Relaxed crystal structures

Ca3TeO6 (Ia-3), relaxed in r2SCAN:
{"group": "Ia-3", "cell": {"a": 10.378}, "sites": [["Te", "8a", 0, 0, 0], ["Ca", "24d", 0.2875, 0, 0.25], ["O", "48e", 0.0725, 0.1221, 0.6234]]}

Ni3TeO6 (Ia-3), relaxed in r2SCAN:
{"group": "Ia-3", "cell": {"a": 9.485}, "sites": [["Te", "8a", 0, 0, 0], ["Ni", "24d", 0.2892, 0, 0.25], ["O", "48e", 0.0834, 0.1308, 0.6354]]}

Rh2O3 (Ia-3), relaxed in r2SCAN:
{"group": "Ia-3", "cell": {"a": 9.556}, "sites": [["Rh", "8a", 0, 0, 0], ["Rh", "24d", 0.2839, 0, 0.25], ["O", "48e", 0.0951, 0.1415, 0.6355]]}

Al2O3 (Ia-3), relaxed in PBEsol:
{"group": "Ia-3", "cell": {"a": 8.909}, "sites": [["Al", "8a", 0, 0, 0], ["Al", "24d", 0.2879, 0, 0.25], ["O", "48e", 0.0904, 0.1394, 0.6359]]}

Zn3TeO6 (Ia-3), relaxed in r2SCAN:
{"group": "Ia-3", "cell": {"a": 9.612}, "sites": [["Te", "8a", 0, 0, 0], ["Zn", "24d", 0.2865, 0, 0.25], ["O", "48e", 0.0791, 0.1267, 0.6362]]}

Mg3TeO6 (R-3), relaxed in r2SCAN:
{"group": "R-3", "cell": {"a": 8.601, "c": 10.323}, "sites": [["Mg", "18f", 0.0404, 0.2654, 0.2111], ["Te", "3a", 0, 0, 0], ["Te", "3b", 0, 0, 0.5], ["O", "18f", 0.025, 0.1857, 0.8844], ["O", "18f", 0.0291, 0.2017, 0.4006]]}

Mg3TeO6 (R3), relaxed in r2SCAN:
{"group": "R3", "cell": {"a": 5.146, "c": 13.839}, "sites": [["Mg", "3a", 0, 0, 0], ["Mg", "3a", 0, 0, 0.2104], ["Mg", "3a", 0, 0, 0.4938], ["Te", "3a", 0, 0, 0.6991], ["O", "9b", 0.0352, 0.6983, 0.7698], ["O", "9b", 0.0451, 0.372, 0.2761]]}
